Relaxed point defects in AgHg2BSe4 (I-4)

Each is one defect in a periodic cell, named by the atoms that it adds and removes. Nearby atoms may have rearranged, and its site needn't be the most stable one. Unless it was free, the lattice is the bulk crystal's, which may come from another functional.

One Se vacancy (Ag8B8Hg16Se31), relaxed in r2SCAN+rVV10:
63
Lattice="-11.5541 0 0 0 -11.5541 0 17.3312 17.3312 11.376" pbc="T T T"
Hg -8.276 -8.671 0.09
Hg -2.419 -8.537 0.116
Se -3.812 -1.313 1.445
Se 1.722 -1.107 1.431
Se 1.801 -6.942 1.527
Se -7.246 -4.681 1.487
Se -7.267 0.989 1.555
Se -3.99 -6.992 1.667
Se -1.623 -4.657 1.669
Se -1.566 1.114 1.705
Hg -5.706 -2.691 2.629
Hg -0.031 -2.702 2.657
B 2.987 -5.78 2.752
B -2.903 -0.043 2.814
B 2.921 -0.033 2.751
B -2.834 -5.81 2.91
Hg -5.758 2.878 2.897
Hg 0.017 3.084 2.921
Se 1.89 -4.414 3.884
Se 1.84 1.287 3.943
Se -3.992 -4.502 4.023
Se 3.994 -1.289 4.016
Se -1.74 -1.199 4.114
Se -4.069 1.131 4.079
Se 4.099 4.611 4.058
Se -1.684 4.636 4.249
Hg 0 0.25 5.497
Hg 5.84 5.975 5.634
Hg 0.127 6.25 5.579
Hg 5.631 0 5.689
Ag -2.82 2.746 5.713
Ag 3.04 2.86 5.694
Ag -2.679 8.517 5.74
Ag 2.98 8.597 5.869
Se 6.819 3.89 7.196
Se 1.126 4.07 7.16
Se 6.916 9.642 7.16
Se 1.136 9.915 7.202
Se 4.398 1.54 7.431
Se 10.34 1.621 7.467
Se 4.532 7.3 7.468
Se 10.362 7.416 7.503
B 11.14 3.291 8.077
B 5.604 2.822 8.491
B 5.751 8.591 8.534
B 11.546 8.757 8.496
Hg 8.107 5.593 8.719
Hg 8.185 11.36 8.695
Hg 2.557 5.723 8.834
Hg 2.058 11.757 8.844
Se 4.57 9.94 9.53
Se 10.368 4.215 9.652
Se 10.413 10.069 9.706
Se 4.358 3.88 9.798
Se 6.818 13.289 9.844
Se 6.94 7.576 9.916
Se 12.77 7.772 9.876
Hg 14.269 13.442 10.884
Ag 5.578 5.686 11.173
Ag 11.935 5.705 11.213
Ag 12.007 11.67 11.152
Hg 8.788 14.349 11.349
Ag 17.256 11.379 11.366
